Relaxed structures from a DFT study of Cl at the Σ5 (310)[001] symmetric tilt grain boundary in fcc Cu

They can include metastable forms and reference structures, such as a clean host or a free molecule. Learned potentials proposed many of the starting structures, and made any amorphous part.

A periodic cell (ClCu159), relaxed in r2SCAN with the first 24 atoms held:
160
Lattice="7.1513 5.6536 0 -7.1513 5.6536 0 0 0 23.2678" pbc="T T T"
Cu 0.894 0.896 0
Cu -4.469 4.713 0
Cu -0.894 4.713 0
Cu 2.682 4.714 0
Cu -2.682 6.549 0
Cu 0.894 6.549 0
Cu 4.47 6.549 0
Cu -0.894 10.367 0
Cu -2.681 3.13 1.147
Cu 0.894 3.131 1.147
Cu -2.682 8.784 1.147
Cu 0.894 8.784 1.147
Cu -0.894 1.404 1.563
Cu -4.469 7.059 1.563
Cu -0.894 7.058 1.563
Cu 2.682 7.058 1.563
Cu -0.894 1.404 21.704
Cu -4.469 7.059 21.704
Cu -0.894 7.058 21.704
Cu 2.682 7.058 21.704
Cu -2.681 3.13 22.12
Cu 0.894 3.131 22.12
Cu -2.682 8.784 22.12
Cu 0.894 8.784 22.12
Cu -6.256 5.354 2.09
Cu -2.681 5.354 2.09
Cu 0.895 5.353 2.091
Cu 4.471 5.353 2.092
Cu -4.47 3.691 2.694
Cu -0.892 3.69 2.698
Cu 2.683 3.691 2.698
Cu -0.892 9.345 2.697
Cu 0.897 1.945 3.278
Cu -2.681 7.6 3.282
Cu 0.892 7.598 3.278
Cu 4.471 7.597 3.275
Cu -4.467 5.92 3.814
Cu -0.894 5.92 3.817
Cu 2.681 5.92 3.818
Cu 6.263 5.92 3.818
Cu -2.681 4.227 4.369
Cu 0.893 4.229 4.375
Cu 4.472 4.224 4.377
Cu 0.898 9.882 4.374
Cu -0.893 2.524 4.949
Cu 2.685 8.179 4.947
Cu 2.684 2.526 4.955
Cu -0.893 8.181 4.954
Cu 0.9 0.823 5.521
Cu -2.681 6.478 5.518
Cu 0.889 6.478 5.518
Cu 4.472 6.479 5.503
Cu -4.46 4.787 6.074
Cu -0.899 4.788 6.074
Cu 2.679 4.784 6.073
Cu -0.887 10.439 6.072
Cu -2.679 3.087 6.622
Cu 0.875 3.08 6.619
Cu 0.916 8.738 6.617
Cu -2.681 8.737 6.651
Cu -0.895 1.384 7.21
Cu -4.46 7.037 7.22
Cu -0.898 7.04 7.217
Cu 2.689 7.042 7.207
Cu 4.47 5.352 7.729
Cu -6.236 5.339 7.772
Cu -2.676 5.333 7.78
Cu 0.877 5.339 7.768
Cu 2.636 3.638 8.288
Cu -4.452 3.665 8.332
Cu -0.904 3.663 8.33
Cu -0.844 9.296 8.291
Cu 0.892 1.948 8.888
Cu -2.678 7.553 8.913
Cu 0.904 7.604 8.883
Cu 4.471 7.603 8.881
Cu -4.461 5.914 9.508
Cu -0.892 5.912 9.502
Cu 2.575 5.953 9.464
Cu 6.365 5.954 9.467
Cu 0.874 4.203 10.05
Cu -2.678 4.23 10.075
Cu 0.921 9.861 10.055
Cl 4.473 4.506 10.304
Cu 2.619 2.443 10.489
Cu -0.925 2.485 10.502
Cu -0.818 8.093 10.489
Cu 2.717 8.137 10.501
Cu -4.477 4.771 11.633
Cu -0.876 4.771 11.63
Cu 0.894 0.963 11.703
Cu 2.622 4.798 11.672
Cu -2.676 6.589 11.657
Cu 0.904 6.614 11.713
Cu -0.825 10.458 11.674
Cu 4.475 6.784 11.946
Cu 2.683 2.549 12.797
Cu -0.845 2.574 12.811
Cu -0.884 8.206 12.796
Cu 2.644 8.232 12.81
Cu -2.676 4.267 13.204
Cu 0.903 4.282 13.236
Cu 0.894 9.939 13.236
Cu 4.475 4.277 13.297
Cu -4.46 5.968 13.743
Cu -0.892 5.968 13.742
Cu 2.687 5.99 13.775
Cu 6.262 5.99 13.778
Cu -2.676 7.626 14.347
Cu 0.911 1.979 14.379
Cu 0.889 7.634 14.376
Cu 4.473 7.656 14.376
Cu -4.471 3.726 14.951
Cu -0.885 3.725 14.951
Cu 2.685 3.72 14.951
Cu -0.889 9.375 14.951
Cu -6.249 5.399 15.493
Cu -2.676 5.391 15.475
Cu 0.894 5.399 15.492
Cu 4.473 5.411 15.505
Cu -4.457 7.082 16.041
Cu -0.897 7.082 16.042
Cu -0.888 1.438 16.058
Cu 2.682 7.091 16.057
Cu -2.679 3.132 16.627
Cu 0.902 3.13 16.628
Cu -2.677 8.783 16.622
Cu 0.892 8.784 16.627
Cu -4.464 4.827 17.195
Cu -0.893 4.826 17.195
Cu 2.684 4.829 17.192
Cu -0.891 10.482 17.193
Cu 0.901 0.861 17.745
Cu -2.678 6.51 17.74
Cu 0.892 6.513 17.744
Cu 4.473 6.516 17.75
Cu -0.89 2.559 18.313
Cu 2.686 2.556 18.308
Cu -0.894 8.21 18.308
Cu 2.682 8.213 18.311
Cu -2.679 4.254 18.892
Cu 0.896 4.254 18.889
Cu 4.471 4.254 18.888
Cu 0.894 9.908 18.89
Cu -4.467 5.943 19.449
Cu -0.894 5.943 19.449
Cu 2.681 5.943 19.449
Cu 6.26 5.943 19.449
Cu 0.895 1.964 19.985
Cu -2.68 7.617 19.983
Cu 0.894 7.617 19.985
Cu 4.471 7.619 19.984
Cu -4.47 3.705 20.572
Cu -0.893 3.705 20.573
Cu 2.682 3.704 20.572
Cu -0.895 9.357 20.571
Cu -6.255 5.362 21.173
Cu -2.68 5.361 21.174
Cu 0.894 5.361 21.174
Cu 4.47 5.362 21.172

A periodic cell (ClCu159), relaxed in r2SCAN with the first 24 atoms held:
160
Lattice="7.1513 5.6536 0 -7.1513 5.6536 0 0 0 23.2678" pbc="T T T"
Cu 0.894 0.896 0
Cu -4.469 4.713 0
Cu -0.894 4.713 0
Cu 2.682 4.714 0
Cu -2.682 6.549 0
Cu 0.894 6.549 0
Cu 4.47 6.549 0
Cu -0.894 10.367 0
Cu -2.681 3.13 1.147
Cu 0.894 3.131 1.147
Cu -2.682 8.784 1.147
Cu 0.894 8.784 1.147
Cu -0.894 1.404 1.563
Cu -4.469 7.059 1.563
Cu -0.894 7.058 1.563
Cu 2.682 7.058 1.563
Cu -0.894 1.404 21.704
Cu -4.469 7.059 21.704
Cu -0.894 7.058 21.704
Cu 2.682 7.058 21.704
Cu -2.681 3.13 22.12
Cu 0.894 3.131 22.12
Cu -2.682 8.784 22.12
Cu 0.894 8.784 22.12
Cu -6.251 5.356 2.09
Cu -2.675 5.355 2.094
Cu 0.893 5.355 2.093
Cu 4.463 5.356 2.088
Cu -4.462 3.694 2.693
Cu -0.891 3.689 2.701
Cu 2.678 3.691 2.696
Cu -0.893 9.355 2.679
Cu 0.895 1.946 3.281
Cu -2.681 7.605 3.281
Cu 0.899 7.606 3.281
Cu 4.472 7.602 3.277
Cu -4.46 5.926 3.817
Cu -0.888 5.923 3.82
Cu 2.679 5.927 3.816
Cu 6.258 5.928 3.807
Cu -2.671 4.229 4.379
Cu 0.891 4.227 4.381
Cu 4.466 4.239 4.361
Cu 0.902 9.894 4.357
Cu -0.89 8.203 4.922
Cu -0.887 2.524 4.961
Cu 2.678 2.531 4.956
Cu 2.692 8.19 4.952
Cu 0.904 0.83 5.523
Cu -2.677 6.482 5.516
Cu 0.896 6.486 5.517
Cu 4.466 6.491 5.514
Cu -0.89 10.462 6.044
Cu -4.459 4.789 6.063
Cu -0.887 4.784 6.094
Cu 2.681 4.79 6.063
Cu -2.671 3.085 6.65
Cu -2.684 8.765 6.605
Cu 0.897 8.773 6.599
Cu 0.897 3.081 6.66
Cu -0.893 7.066 7.149
Cu -0.883 1.37 7.221
Cu -4.456 7.039 7.216
Cu 2.677 7.051 7.21
Cu -2.663 5.343 7.771
Cu 0.899 5.34 7.761
Cu -6.232 5.351 7.776
Cu 4.458 5.366 7.751
Cu -0.885 3.618 8.332
Cu -4.448 3.688 8.331
Cu 2.675 3.681 8.333
Cu -0.9 9.365 8.273
Cu -2.672 7.646 8.809
Cu 0.918 7.712 8.805
Cu 0.934 1.886 8.942
Cu 4.452 7.565 8.92
Cu -4.395 5.924 9.507
Cu 2.672 5.936 9.499
Cu 6.265 5.91 9.475
Cu -2.691 4.141 10.038
Cu 4.44 4.326 10.033
Cu 0.948 4.042 10.1
Cl -0.464 6.21 10.109
Cu 0.91 9.949 10.074
Cu -0.908 2.426 10.491
Cu 2.826 2.469 10.505
Cu 2.632 8.145 10.508
Cu -0.999 8.387 10.503
Cu 0.954 0.947 11.618
Cu -4.421 4.753 11.63
Cu 2.677 4.754 11.64
Cu -0.908 10.52 11.649
Cu -0.942 4.612 11.692
Cu 4.404 6.607 11.661
Cu -2.77 6.602 11.965
Cu 1.002 6.619 12.052
Cu -0.899 2.471 12.8
Cu 2.641 2.553 12.81
Cu -0.897 8.234 12.829
Cu 2.727 8.213 12.824
Cu 0.891 4.245 13.243
Cu 4.471 4.257 13.221
Cu 0.9 9.913 13.188
Cu -2.686 4.252 13.272
Cu -4.496 5.948 13.766
Cu 2.708 5.948 13.775
Cu 6.257 5.938 13.794
Cu -0.901 5.962 13.775
Cu 0.887 1.956 14.382
Cu -2.693 7.624 14.373
Cu 0.901 7.634 14.385
Cu 4.481 7.611 14.393
Cu -4.471 3.704 14.97
Cu -0.89 3.695 14.95
Cu 2.681 3.7 14.962
Cu -0.889 9.358 14.974
Cu -6.258 5.366 15.49
Cu -2.684 5.382 15.504
Cu 0.895 5.381 15.492
Cu 4.469 5.367 15.497
Cu -0.889 1.414 16.064
Cu -4.475 7.064 16.054
Cu -0.895 7.072 16.06
Cu 2.687 7.066 16.06
Cu -2.678 3.118 16.636
Cu 0.895 3.118 16.634
Cu -2.683 8.761 16.634
Cu 0.897 8.763 16.641
Cu -4.473 4.813 17.207
Cu -0.892 4.814 17.193
Cu 2.682 4.812 17.201
Cu -0.894 10.467 17.204
Cu 0.894 0.844 17.749
Cu 0.896 6.497 17.748
Cu 4.474 6.5 17.748
Cu -2.684 6.499 17.75
Cu -0.892 2.549 18.318
Cu 2.68 2.544 18.314
Cu -0.894 8.2 18.318
Cu 2.685 8.2 18.317
Cu -2.68 4.245 18.895
Cu 0.893 4.245 18.896
Cu 4.469 4.244 18.893
Cu 0.893 9.898 18.897
Cu -4.47 5.936 19.456
Cu -0.894 5.935 19.45
Cu 2.682 5.936 19.451
Cu 6.258 5.936 19.454
Cu 0.894 1.957 19.987
Cu -2.682 7.612 19.986
Cu 0.894 7.611 19.985
Cu 4.471 7.611 19.988
Cu -4.47 3.701 20.574
Cu -0.894 3.701 20.575
Cu 2.681 3.699 20.572
Cu -0.895 9.354 20.576
Cu -6.256 5.359 21.175
Cu -2.68 5.359 21.177
Cu 0.896 5.36 21.175
Cu 4.47 5.358 21.173

A slab (ClCu160), relaxed in r2SCAN with the first 24 atoms held:
161
Lattice="7.1513 5.6536 0 -7.1513 5.6536 0 0 0 35.08" pbc="T T F"
Cu -0.896 1.426 16.55
Cu -4.472 7.081 16.55
Cu -0.896 7.08 16.55
Cu 2.679 7.08 16.55
Cu -2.684 3.153 16.962
Cu 0.891 3.153 16.962
Cu -2.684 8.807 16.962
Cu 0.891 8.807 16.962
Cu 0.891 0.918 18.105
Cu -4.472 4.739 18.09
Cu -0.896 4.739 18.09
Cu 2.679 4.74 18.09
Cu -2.684 6.572 18.105
Cu 0.891 6.572 18.105
Cu 4.467 6.572 18.105
Cu -0.896 10.393 18.09
Cu -2.684 3.146 19.253
Cu 0.891 3.147 19.253
Cu -2.684 8.8 19.253
Cu 0.891 8.8 19.253
Cu -0.896 1.416 19.671
Cu -4.472 7.071 19.671
Cu -0.896 7.07 19.671
Cu 2.679 7.07 19.671
Cl 0.906 5.309 4.939
Cu 2.659 4.848 6.415
Cu -0.856 4.851 6.412
Cu -4.45 4.874 6.498
Cu -0.902 10.527 6.498
Cu 0.9 6.633 6.944
Cu 0.9 0.857 7.009
Cu -2.671 6.524 7.008
Cu 4.471 6.524 7.009
Cu -0.878 2.548 7.497
Cu 2.678 2.548 7.498
Cu -0.923 8.237 7.5
Cu 2.723 8.238 7.499
Cu -2.622 4.237 7.981
Cu 4.422 4.237 7.984
Cu 0.899 9.87 8.003
Cu 0.899 4.233 8.084
Cu -4.462 5.968 8.639
Cu -0.875 5.974 8.611
Cu 2.673 5.974 8.612
Cu 6.26 5.968 8.639
Cu 0.899 2.012 9.202
Cu -2.679 7.677 9.199
Cu 0.898 7.67 9.162
Cu 4.476 7.678 9.2
Cu -4.452 3.714 9.746
Cu -0.904 9.367 9.746
Cu -0.891 3.711 9.757
Cu 2.686 3.711 9.757
Cu -6.254 5.381 10.312
Cu -2.674 5.392 10.313
Cu 0.897 5.404 10.322
Cu 4.469 5.394 10.314
Cu -0.89 1.432 10.885
Cu -4.466 7.085 10.885
Cu -0.89 7.089 10.88
Cu 2.685 7.09 10.88
Cu 0.896 8.78 11.432
Cu -2.677 3.132 11.452
Cu 0.897 3.133 11.457
Cu -2.681 8.786 11.452
Cu -4.467 4.824 12.02
Cu -0.89 4.829 12.017
Cu 2.683 4.829 12.017
Cu -0.891 10.479 12.019
Cu 0.896 0.86 12.577
Cu -2.68 6.516 12.579
Cu 0.896 6.518 12.582
Cu 4.472 6.516 12.579
Cu -0.893 2.562 13.146
Cu 2.683 2.562 13.146
Cu -0.892 8.216 13.139
Cu 2.683 8.216 13.14
Cu -2.681 4.26 13.717
Cu 0.894 4.261 13.721
Cu 4.469 4.26 13.717
Cu 0.894 9.91 13.713
Cu -4.471 5.953 14.284
Cu -0.896 5.954 14.284
Cu 2.682 5.954 14.284
Cu 6.257 5.953 14.284
Cu 0.893 1.977 14.823
Cu -2.682 7.631 14.825
Cu 0.892 7.632 14.822
Cu 4.467 7.631 14.825
Cu -4.471 3.717 15.403
Cu -0.896 3.718 15.405
Cu 2.679 3.719 15.405
Cu -0.896 9.371 15.403
Cu -6.259 5.378 16.003
Cu -2.685 5.379 16.005
Cu 0.892 5.38 16.006
Cu 4.469 5.379 16.005
Cu -6.261 5.373 20.201
Cu -2.686 5.373 20.2
Cu 0.891 5.373 20.2
Cu 4.467 5.373 20.2
Cu -4.472 3.713 20.802
Cu -0.897 3.713 20.801
Cu 2.679 3.714 20.801
Cu -0.897 9.367 20.802
Cu 0.892 1.97 21.393
Cu -2.683 7.624 21.393
Cu 0.892 7.624 21.393
Cu 4.468 7.624 21.393
Cu -4.47 5.945 21.932
Cu -0.895 5.945 21.932
Cu 2.681 5.945 21.932
Cu 6.257 5.945 21.933
Cu -2.682 4.256 22.489
Cu 0.894 4.256 22.488
Cu 4.469 4.256 22.489
Cu 0.894 9.909 22.489
Cu -0.894 2.561 23.066
Cu 2.682 2.561 23.066
Cu -0.894 8.214 23.067
Cu 2.682 8.214 23.067
Cu 0.893 0.86 23.637
Cu -2.682 6.514 23.637
Cu 0.893 6.513 23.637
Cu 4.469 6.513 23.637
Cu -4.47 4.822 24.197
Cu -0.895 4.822 24.196
Cu 2.681 4.822 24.196
Cu -0.895 10.476 24.197
Cu -2.683 3.128 24.763
Cu 0.893 3.127 24.762
Cu -2.682 8.781 24.763
Cu 0.893 8.781 24.763
Cu -0.894 1.442 25.332
Cu -4.469 7.095 25.332
Cu -0.894 7.095 25.333
Cu 2.682 7.095 25.333
Cu -6.258 5.412 25.893
Cu -2.682 5.413 25.892
Cu 0.894 5.413 25.893
Cu 4.469 5.413 25.893
Cu -4.469 3.713 26.443
Cu -0.893 3.713 26.443
Cu 2.683 3.713 26.443
Cu -0.893 9.367 26.443
Cu 0.896 1.958 27.067
Cu -2.679 7.612 27.068
Cu 0.896 7.613 27.068
Cu 4.472 7.612 27.068
Cu -4.468 5.945 27.607
Cu -0.893 5.945 27.607
Cu 2.683 5.945 27.608
Cu 6.259 5.945 27.607
Cu -2.679 4.257 28.08
Cu 0.896 4.257 28.08
Cu 4.472 4.257 28.081
Cu 0.896 9.911 28.081
Cu -0.892 2.604 28.581
Cu 2.684 2.603 28.582
Cu -0.892 8.258 28.582
Cu 2.684 8.258 28.582

A slab (ClCu160), relaxed in r2SCAN with the first 24 atoms held:
161
Lattice="7.1513 5.6536 0 -7.1513 5.6536 0 0 0 35.08" pbc="T T F"
Cu -0.896 1.426 16.55
Cu -4.472 7.081 16.55
Cu -0.896 7.08 16.55
Cu 2.679 7.08 16.55
Cu -2.684 3.153 16.962
Cu 0.891 3.153 16.962
Cu -2.684 8.807 16.962
Cu 0.891 8.807 16.962
Cu 0.891 0.918 18.105
Cu -4.472 4.739 18.09
Cu -0.896 4.739 18.09
Cu 2.679 4.74 18.09
Cu -2.684 6.572 18.105
Cu 0.891 6.572 18.105
Cu 4.467 6.572 18.105
Cu -0.896 10.393 18.09
Cu -2.684 3.146 19.253
Cu 0.891 3.147 19.253
Cu -2.684 8.8 19.253
Cu 0.891 8.8 19.253
Cu -0.896 1.416 19.671
Cu -4.472 7.071 19.671
Cu -0.896 7.07 19.671
Cu 2.679 7.07 19.671
Cu -4.466 4.874 6.496
Cu -0.891 4.875 6.496
Cu 2.685 4.875 6.496
Cu -0.89 10.528 6.495
Cu 0.898 0.874 6.999
Cu -2.678 6.528 6.999
Cu 0.898 6.528 6.999
Cu 4.474 6.528 7
Cu -0.89 2.561 7.476
Cu 2.685 2.561 7.476
Cu -0.89 8.215 7.475
Cu 2.686 8.215 7.476
Cu -2.678 4.228 8.011
Cu 0.897 4.228 8.011
Cu 4.473 4.227 8.011
Cu 0.898 9.881 8.011
Cu -4.467 5.982 8.634
Cu -0.891 5.982 8.634
Cu 2.685 5.982 8.635
Cu 6.261 5.982 8.634
Cu 0.896 2.028 9.191
Cu -2.679 7.682 9.192
Cu 0.897 7.682 9.192
Cu 4.472 7.682 9.192
Cu -4.468 3.711 9.75
Cu -0.892 3.711 9.749
Cu 2.684 3.711 9.749
Cu -0.892 9.364 9.749
Cu -6.256 5.393 10.311
Cu -2.68 5.394 10.311
Cu 0.896 5.393 10.311
Cu 4.472 5.393 10.31
Cu -0.892 1.437 10.883
Cu -4.468 7.091 10.883
Cu -0.892 7.09 10.883
Cu 2.684 7.09 10.883
Cu -2.68 3.134 11.454
Cu 0.895 3.133 11.453
Cu -2.681 8.787 11.453
Cu 0.895 8.787 11.453
Cu -4.468 4.828 12.017
Cu -0.893 4.828 12.017
Cu 2.683 4.828 12.017
Cu -0.893 10.481 12.017
Cu 0.895 0.863 12.578
Cu -2.681 6.516 12.577
Cu 0.895 6.516 12.578
Cu 4.471 6.517 12.577
Cu -0.894 2.563 13.144
Cu 2.682 2.562 13.144
Cu -0.894 8.216 13.143
Cu 2.682 8.216 13.143
Cu -2.683 4.262 13.719
Cu 0.893 4.262 13.718
Cu 4.468 4.261 13.718
Cu 0.893 9.915 13.718
Cu -4.471 5.955 14.284
Cu -0.896 5.955 14.284
Cu 2.68 5.955 14.284
Cu 6.255 5.955 14.284
Cu 0.892 1.978 14.824
Cu -2.684 7.631 14.824
Cu 0.892 7.631 14.824
Cu 4.467 7.631 14.824
Cu -4.472 3.717 15.403
Cu -0.896 3.718 15.403
Cu 2.679 3.718 15.403
Cu -0.896 9.371 15.402
Cu -6.259 5.379 16.005
Cu -2.684 5.379 16.006
Cu 0.892 5.379 16.005
Cu 4.468 5.379 16.006
Cu -6.26 5.373 20.201
Cu -2.683 5.373 20.2
Cu 0.891 5.375 20.202
Cu 4.465 5.374 20.199
Cu -4.472 3.713 20.801
Cu -0.897 3.713 20.803
Cu 2.68 3.713 20.802
Cu -0.896 9.367 20.801
Cu 0.893 1.971 21.391
Cu -2.684 7.624 21.393
Cu 0.893 7.621 21.397
Cu 4.469 7.624 21.394
Cu -4.47 5.946 21.931
Cu -0.894 5.947 21.937
Cu 2.681 5.947 21.936
Cu 6.257 5.945 21.93
Cu -2.682 4.258 22.487
Cu 0.894 4.26 22.485
Cu 4.47 4.257 22.487
Cu 0.894 9.909 22.489
Cu -0.893 2.564 23.067
Cu 2.681 2.564 23.067
Cu -0.894 8.214 23.065
Cu 2.682 8.214 23.064
Cu 0.894 0.861 23.634
Cu -2.684 6.516 23.638
Cu 4.471 6.515 23.638
Cu 0.893 6.511 23.657
Cu -4.47 4.82 24.195
Cu -0.894 4.825 24.199
Cu 2.681 4.826 24.199
Cu -0.894 10.474 24.195
Cu -2.677 3.13 24.761
Cu 0.893 3.141 24.752
Cu -2.687 8.785 24.761
Cu 0.894 8.773 24.763
Cu -0.895 1.445 25.325
Cu -4.469 7.099 25.326
Cu -0.908 7.103 25.337
Cu 2.696 7.102 25.337
Cu -6.257 5.401 25.883
Cu -2.684 5.412 25.886
Cu 0.894 5.404 25.922
Cu 4.472 5.413 25.886
Cu -4.464 3.703 26.439
Cu -0.896 9.357 26.44
Cu -0.879 3.71 26.466
Cu 2.67 3.71 26.466
Cu 0.895 1.969 26.995
Cu -2.735 7.626 27.097
Cu 0.896 7.606 27.075
Cu 4.527 7.626 27.098
Cu -4.479 5.937 27.586
Cu 6.27 5.937 27.587
Cu -0.928 5.973 27.583
Cu 2.719 5.973 27.584
Cu -2.675 4.258 28.071
Cu 4.467 4.258 28.071
Cu 0.895 4.369 28.138
Cu 0.896 9.898 28.071
Cu -0.905 8.262 28.579
Cu 2.697 8.262 28.579
Cu -0.858 2.589 28.666
Cu 2.649 2.587 28.663
Cl 0.898 3.051 30.147

A slab (ClCu159), relaxed in r2SCAN with the first 24 atoms held:
160
Lattice="7.1513 5.6536 0 -7.1513 5.6536 0 0 0 35.08" pbc="T T F"
Cu -0.896 1.426 16.55
Cu -4.472 7.081 16.55
Cu -0.896 7.08 16.55
Cu 2.679 7.08 16.55
Cu -2.684 3.153 16.962
Cu 0.891 3.153 16.962
Cu -2.684 8.807 16.962
Cu 0.891 8.807 16.962
Cu 0.891 0.918 18.105
Cu -4.472 4.739 18.09
Cu -0.896 4.739 18.09
Cu 2.679 4.74 18.09
Cu -2.684 6.572 18.105
Cu 0.891 6.572 18.105
Cu 4.467 6.572 18.105
Cu -0.896 10.393 18.09
Cu -2.684 3.146 19.253
Cu 0.891 3.147 19.253
Cu -2.684 8.8 19.253
Cu 0.891 8.8 19.253
Cu -0.896 1.416 19.671
Cu -4.472 7.071 19.671
Cu -0.896 7.07 19.671
Cu 2.679 7.07 19.671
Cu -4.466 4.875 6.496
Cu -0.891 4.875 6.495
Cu 2.685 4.875 6.496
Cu -0.89 10.529 6.496
Cu 0.897 0.875 6.999
Cu -2.678 6.528 6.999
Cu 0.897 6.528 6.999
Cu 4.473 6.529 7
Cu -0.891 2.562 7.476
Cu 2.685 2.562 7.475
Cu -0.891 8.215 7.476
Cu 2.685 8.216 7.475
Cu -2.678 4.228 8.01
Cu 0.897 4.228 8.01
Cu 4.473 4.228 8.011
Cu 0.897 9.882 8.011
Cu -4.467 5.983 8.635
Cu -0.891 5.982 8.634
Cu 2.684 5.983 8.635
Cu 6.26 5.982 8.634
Cu 0.896 2.029 9.192
Cu -2.68 7.682 9.192
Cu 0.896 7.682 9.192
Cu 4.472 7.683 9.192
Cu -4.468 3.711 9.748
Cu -0.892 3.711 9.749
Cu 2.683 3.711 9.749
Cu -0.892 9.364 9.75
Cu -6.256 5.394 10.311
Cu -2.68 5.393 10.311
Cu 0.895 5.394 10.311
Cu 4.471 5.394 10.311
Cu -0.892 1.437 10.882
Cu -4.468 7.091 10.883
Cu -0.893 7.09 10.883
Cu 2.683 7.091 10.883
Cu -2.681 3.133 11.453
Cu 0.895 3.133 11.453
Cu -2.681 8.787 11.453
Cu 0.895 8.787 11.453
Cu -4.468 4.827 12.017
Cu -0.893 4.827 12.017
Cu 2.683 4.828 12.016
Cu -0.893 10.482 12.017
Cu 0.895 0.863 12.578
Cu -2.681 6.516 12.577
Cu 0.894 6.516 12.577
Cu 4.47 6.516 12.578
Cu -0.894 2.562 13.143
Cu 2.682 2.562 13.144
Cu -0.894 8.217 13.144
Cu 2.681 8.216 13.145
Cu -2.683 4.261 13.719
Cu 0.893 4.262 13.718
Cu 4.468 4.261 13.718
Cu 0.893 9.915 13.718
Cu -4.471 5.954 14.284
Cu -0.896 5.955 14.284
Cu 2.679 5.955 14.284
Cu 6.255 5.954 14.285
Cu 0.892 1.978 14.824
Cu -2.684 7.631 14.824
Cu 0.892 7.631 14.824
Cu 4.467 7.631 14.824
Cu -4.472 3.718 15.403
Cu -0.896 3.717 15.402
Cu 2.679 3.718 15.403
Cu -0.896 9.372 15.405
Cu -6.259 5.38 16.005
Cu -2.683 5.379 16.005
Cu 0.892 5.379 16.006
Cu 4.467 5.38 16.005
Cu -6.259 5.373 20.201
Cu -2.684 5.372 20.198
Cu 0.892 5.372 20.198
Cu 4.466 5.373 20.2
Cu -4.473 3.712 20.803
Cu -0.896 3.708 20.808
Cu 2.682 3.711 20.804
Cu -0.896 9.364 20.804
Cu 0.891 1.971 21.397
Cu -2.684 7.622 21.391
Cu 0.894 7.621 21.391
Cu 4.47 7.625 21.397
Cu -4.472 5.945 21.933
Cu -0.893 5.942 21.929
Cu 2.685 5.945 21.934
Cu 6.258 5.946 21.931
Cu -2.685 4.257 22.484
Cu 0.898 4.257 22.483
Cu 4.473 4.256 22.492
Cu 0.891 9.909 22.492
Cu -0.894 2.56 23.086
Cu 2.684 2.56 23.068
Cu -0.893 8.207 23.069
Cu 2.681 8.214 23.068
Cu 0.89 0.86 23.64
Cu -2.683 6.511 23.636
Cu 0.895 6.511 23.635
Cu 4.474 6.514 23.641
Cu -4.479 4.823 24.2
Cu -0.894 4.823 24.189
Cu 2.692 4.823 24.2
Cu -0.894 10.476 24.193
Cu -2.697 3.141 24.762
Cu 0.909 3.142 24.763
Cu -2.678 8.777 24.761
Cu 0.889 8.777 24.762
Cu -0.893 1.43 25.349
Cu -4.48 7.094 25.324
Cu -0.893 7.088 25.344
Cu 2.694 7.095 25.324
Cu -6.28 5.397 25.914
Cu -2.695 5.412 25.886
Cu 0.909 5.412 25.885
Cu 4.494 5.396 25.914
Cu -0.892 3.714 26.424
Cu -0.892 9.319 26.443
Cu -4.517 3.718 26.467
Cu 2.732 3.719 26.468
Cu 0.888 1.984 27.039
Cu 4.481 7.637 27.038
Cu -2.66 7.618 27.057
Cu 0.877 7.617 27.057
Cu -0.893 5.922 27.552
Cu -4.475 5.959 27.584
Cu 2.691 5.959 27.584
Cu 6.259 5.999 27.63
Cu 4.48 4.233 28.148
Cu -2.7 4.275 28.067
Cu 0.917 4.277 28.068
Cu 0.89 9.886 28.147
Cu 2.654 2.577 28.57
Cu -0.892 2.68 28.579
Cu 2.714 8.23 28.569
Cl -0.89 10.292 29.627
